Relaxed surfaces of MoNb5B12 (P6/mmm)

Miller indices refer to the conventional cell with roughly a = 3.1 Å, c = 20.0 Å. A slab's termination, or an adsorbate's site, needn't be the most stable one. Unless it was free, the lattice is the bulk crystal's, which may come from another functional.

A (10-16) slab (60 B, 5 Mo and 25 Nb atoms), relaxed in r2SCAN:
90
Lattice="3.0944 0 0 0 25.5458 0 0 0 23.8496" pbc="T T F"
B 1.547 0.726 7.424
B 0 5.039 7.451
B 1.547 9.328 7.452
B 0 13.62 7.458
B 1.547 17.924 7.485
B 0 22.207 7.506
B 1.547 21.593 7.672
B 0 0.131 7.776
Nb 0 2.568 7.832
B 1.547 4.427 7.824
Nb 1.547 6.873 7.843
B 0 8.72 7.815
Nb 0 11.165 7.847
B 1.547 13.012 7.814
B 0 17.316 7.826
Nb 1.547 15.459 7.855
Nb 0 19.777 7.884
Mo 1.547 23.939 7.969
B 1.547 3.313 9.459
B 0 7.597 9.472
B 1.547 11.881 9.483
B 0 16.159 9.489
B 1.547 20.432 9.517
B 0 24.603 9.492
Nb 1.547 0.89 9.849
Nb 0 5.154 9.85
Nb 1.547 9.437 9.85
Nb 0 13.723 9.855
Nb 1.547 18 9.889
Mo 0 22.205 9.914
B 0 2.733 10.161
B 1.547 7.009 10.166
B 0 11.291 10.17
B 1.547 15.574 10.183
B 0 19.845 10.192
B 1.547 24.005 10.166
B 0 1.584 11.57
B 1.547 5.86 11.574
B 0 10.135 11.575
B 1.547 14.414 11.585
B 0 18.688 11.585
B 1.547 22.847 11.561
Nb 1.547 3.436 11.922
Nb 0 7.713 11.925
Nb 1.547 11.989 11.928
Nb 0 16.269 11.94
Mo 1.547 20.486 11.925
Nb 0 24.702 11.91
B 1.547 1.011 12.265
B 0 5.291 12.274
B 1.547 9.566 12.276
B 0 13.842 12.279
B 1.547 18.124 12.288
B 0 22.284 12.264
B 0 4.134 13.679
B 1.547 8.417 13.684
B 0 12.693 13.689
B 1.547 16.967 13.683
B 0 21.127 13.657
B 1.547 25.397 13.667
Mo 0 18.766 13.936
Nb 0 1.702 13.995
Nb 1.547 5.988 13.999
Nb 0 10.271 14
Nb 1.547 14.536 14.001
Nb 1.547 22.971 13.961
B 1.547 20.539 14.333
B 1.547 3.544 14.367
B 0 7.828 14.377
B 1.547 12.112 14.39
B 0 16.368 14.358
B 0 24.813 14.361
Mo 1.547 17.032 15.881
B 1.547 2.413 16.036
Nb 0 4.26 16.002
B 0 6.705 16.035
Nb 1.547 8.553 16.007
B 1.547 10.998 16.026
Nb 0 12.857 16.018
Nb 0 21.194 15.965
B 0 23.655 16.024
Nb 1.547 25.512 15.995
B 0 15.295 16.074
B 1.547 19.378 16.178
B 0 18.764 16.344
B 0 1.805 16.392
B 1.547 6.097 16.397
B 0 10.386 16.399
B 1.547 14.7 16.426
B 1.547 23.047 16.364

A (1 1 -2 12) slab (108 B, 9 Mo and 45 Nb atoms), relaxed in r2SCAN:
162
Lattice="5.3596 0 0 0 27.1802 0 0 0 23.8819" pbc="T T F"
B 0.841 0.156 7.462
B 4.518 0.156 7.462
B 0.843 4.73 7.467
B 4.517 4.73 7.467
B 0.843 9.29 7.462
B 4.517 9.29 7.462
B 0.843 13.851 7.466
B 4.517 13.851 7.466
B 0.842 18.42 7.494
B 4.518 18.42 7.494
B 0.848 22.969 7.537
B 4.512 22.969 7.537
Nb 0 2.41 7.577
Nb 0 6.972 7.58
Nb 0 11.532 7.576
Nb 0 16.1 7.585
Nb 0 20.679 7.633
Mo 0 25.121 7.731
B 1.81 3.617 8.363
B 3.549 3.617 8.363
B 1.81 8.175 8.36
B 3.55 8.175 8.36
B 1.81 12.732 8.36
B 3.549 12.732 8.36
B 1.812 17.291 8.372
B 3.547 17.291 8.372
B 1.827 21.825 8.362
B 3.532 21.825 8.362
B 1.817 26.254 8.389
B 3.542 26.254 8.389
Nb 2.68 1.332 8.553
Nb 2.68 5.899 8.563
Nb 2.68 10.458 8.557
Nb 2.68 15.019 8.56
Nb 2.68 19.583 8.597
Mo 2.68 24.015 8.662
Nb 0 0.291 9.732
B 0.9 2.577 9.672
B 4.46 2.577 9.672
Nb 0 4.84 9.725
B 0.899 7.132 9.673
B 4.461 7.132 9.673
Nb 0 9.395 9.724
B 0.898 11.687 9.67
B 4.462 11.687 9.67
Nb 0 13.956 9.725
B 0.897 16.246 9.68
B 4.463 16.246 9.68
B 0.901 20.797 9.709
B 4.459 20.797 9.709
B 0.913 25.232 9.687
B 4.446 25.232 9.687
Nb 0 18.512 9.751
Mo 0 22.998 9.762
B 1.792 1.498 10.805
B 3.567 1.498 10.805
Nb 2.68 3.77 10.813
B 1.794 6.044 10.803
B 3.566 6.044 10.803
Nb 2.68 8.329 10.811
B 1.795 10.598 10.798
B 3.565 10.598 10.798
Nb 2.68 12.878 10.816
B 1.794 15.152 10.8
B 3.566 15.152 10.8
Nb 2.68 17.439 10.844
B 1.793 19.693 10.819
B 3.567 19.693 10.819
B 1.791 24.127 10.801
B 3.569 24.127 10.801
Nb 2.68 26.404 10.807
Mo 2.68 21.897 10.863
B 0.899 0.425 11.944
B 4.46 0.425 11.944
Nb 0 2.703 11.945
B 0.9 4.972 11.943
B 4.46 4.972 11.943
Nb 0 7.249 11.941
B 0.9 9.526 11.939
B 4.46 9.526 11.939
Nb 0 11.795 11.937
B 0.899 14.073 11.938
B 4.46 14.073 11.938
Nb 0 16.348 11.942
Mo 0 20.839 11.941
B 0.896 23.062 11.932
B 4.463 23.062 11.932
Nb 0 25.33 11.94
B 0.896 18.616 11.95
B 4.463 18.616 11.95
Mo 2.68 19.781 13.019
Nb 2.68 24.239 13.038
Nb 2.68 1.62 13.066
B 1.795 3.9 13.084
B 3.565 3.9 13.084
Nb 2.68 6.169 13.071
B 1.794 8.454 13.079
B 3.566 8.454 13.079
Nb 2.68 10.728 13.069
B 1.792 13 13.077
B 3.567 13 13.077
Nb 2.68 15.274 13.075
B 1.791 17.551 13.08
B 3.569 17.551 13.08
B 1.793 21.985 13.063
B 3.567 21.985 13.063
B 1.794 26.526 13.082
B 3.566 26.526 13.082
Nb 0 14.207 14.15
Mo 0 18.681 14.12
Nb 0 23.166 14.131
Nb 0 0.542 14.157
B 0.898 2.811 14.212
B 4.462 2.811 14.212
Nb 0 5.103 14.158
B 0.899 7.366 14.209
B 4.461 7.366 14.209
Nb 0 9.658 14.156
B 0.9 11.921 14.21
B 4.46 11.921 14.21
B 0.913 16.446 14.195
B 4.446 16.446 14.195
B 0.901 20.881 14.173
B 4.459 20.881 14.173
B 0.897 25.432 14.202
B 4.463 25.432 14.202
Mo 2.68 17.663 15.22
Nb 2.68 4.04 15.325
Nb 2.68 8.599 15.319
Nb 2.68 13.166 15.329
Nb 2.68 22.095 15.285
Nb 2.68 26.659 15.322
B 1.81 1.765 15.522
B 3.549 1.765 15.522
B 1.81 6.323 15.522
B 3.55 6.323 15.522
B 1.81 10.881 15.519
B 3.549 10.881 15.519
B 1.817 15.424 15.492
B 3.542 15.424 15.492
B 1.827 19.853 15.52
B 3.532 19.853 15.52
B 1.812 24.387 15.51
B 3.547 24.387 15.51
Mo 0 16.557 16.151
Nb 0 20.999 16.249
Nb 0 2.965 16.306
Nb 0 7.526 16.302
Nb 0 12.088 16.305
B 0.848 18.71 16.345
B 4.512 18.71 16.345
Nb 0 25.578 16.296
B 0.843 0.647 16.416
B 4.517 0.647 16.416
B 0.843 5.207 16.42
B 4.517 5.207 16.42
B 0.843 9.768 16.415
B 4.517 9.768 16.415
B 0.841 14.342 16.42
B 4.518 14.342 16.42
B 0.842 23.258 16.388
B 4.518 23.258 16.388
